Relaxed structures: I4/mcm W2B(101) on I4/mcm Mo2B(101)

1 cell of W2B(101) on 1 of Mo2B(101), with [1-1-1] along [1-1-1]; the film is strained by −0.1% and −0.1% in the plane and +0.3% along its normal. The learned potential PET-MAD placed the film on the substrate, for up to three pairs of terminations. DFT then relaxed up to 6 Å on each side of the interface, with the rest of the substrate held and the rest of the film rigid, and the same atoms of each slab alone.

The interface (14 B, 14 Mo and 14 W atoms), relaxed in r2SCAN+rVV10:
42
Lattice="4.578 0 0 1.2339 4.4086 0 0 0 38.4" pbc="T T F"
Mo 2.286 3.886 7.377
B 2.04 1.581 7.679
Mo 4.419 2.227 7.814
Mo 3.296 0.136 8.994
B 1.059 0.849 9.199
Mo 2.13 2.866 9.627
Mo 4.38 2.125 10.796
B 5.477 4.168 11.177
Mo 1.999 0.372 11.386
Mo 2.03 2.719 12.609
B 4.319 3.276 12.898
Mo 4.238 0.921 13.188
Mo 1.927 0.303 14.416
B 3.107 2.365 14.672
Mo 5.387 2.9 14.993
Mo 4.132 0.855 16.201
B 1.819 1.377 16.559
Mo 3.014 3.45 16.78
Mo 5.285 2.854 18.019
B 0.674 0.516 18.245
Mo 2.941 1.029 18.596
W 2.904 3.399 19.805
B 5.171 3.924 20.17
W 0.559 1.585 20.381
W 2.835 0.989 21.637
B 4.022 3.054 21.866
W 1.72 3.582 22.21
W 0.463 1.545 23.434
B 2.746 2.083 23.749
W 3.915 4.141 24.012
W 1.613 3.521 25.249
B 1.532 1.162 25.536
W 3.817 1.721 25.823
W 3.834 4.086 27.051
B 0.33 0.241 27.348
W 1.484 2.291 27.623
W 3.745 1.655 28.842
B 4.912 3.69 29.099
W 2.622 4.312 29.524
W 1.389 2.279 30.678
B 3.714 2.812 30.971
W 3.549 0.53 31.077

The slab of I4/mcm Mo2B(101) alone (7 B and 14 Mo atoms), relaxed in r2SCAN+rVV10:
21
Lattice="4.578 0 0 1.2339 4.4086 0 0 0 25.6" pbc="T T F"
Mo 2.286 3.886 7.278
B 2.04 1.581 7.58
Mo 4.419 2.227 7.716
Mo 3.296 0.136 8.895
B 1.059 0.849 9.1
Mo 2.13 2.866 9.528
Mo 4.38 2.125 10.697
B 5.477 4.168 11.078
Mo 1.999 0.372 11.287
Mo 2.03 2.719 12.51
B 4.319 3.276 12.8
Mo 4.238 0.921 13.089
Mo 1.936 0.304 14.326
B 3.123 2.383 14.562
Mo 0.824 2.898 14.908
Mo 4.119 0.874 16.085
B 1.78 1.369 16.47
Mo 3.061 3.445 16.733
Mo 5.348 2.899 17.853
B 0.775 0.622 18.051
Mo 3.042 1.06 18.329

The strained slab of I4/mcm W2B(101) alone (7 B and 14 W atoms), relaxed in r2SCAN+rVV10:
21
Lattice="4.578 0 0 1.2339 4.4086 0 0 0 25.6" pbc="T T F"
W 2.885 3.401 7.276
B 5.263 3.994 7.327
W 0.513 1.688 7.691
W 2.808 0.97 8.808
B 3.974 3.015 9.261
W 1.709 3.621 9.491
W 0.489 1.564 10.697
B 2.788 2.131 10.948
W 3.926 4.197 11.284
W 1.623 3.547 12.511
B 1.542 1.188 12.798
W 3.827 1.748 13.085
W 3.844 4.112 14.313
B 0.339 0.267 14.61
W 1.494 2.318 14.885
W 3.755 1.681 16.104
B 4.922 3.716 16.361
W 2.632 4.338 16.786
W 1.399 2.305 17.94
B 3.724 2.838 18.233
W 3.558 0.557 18.339
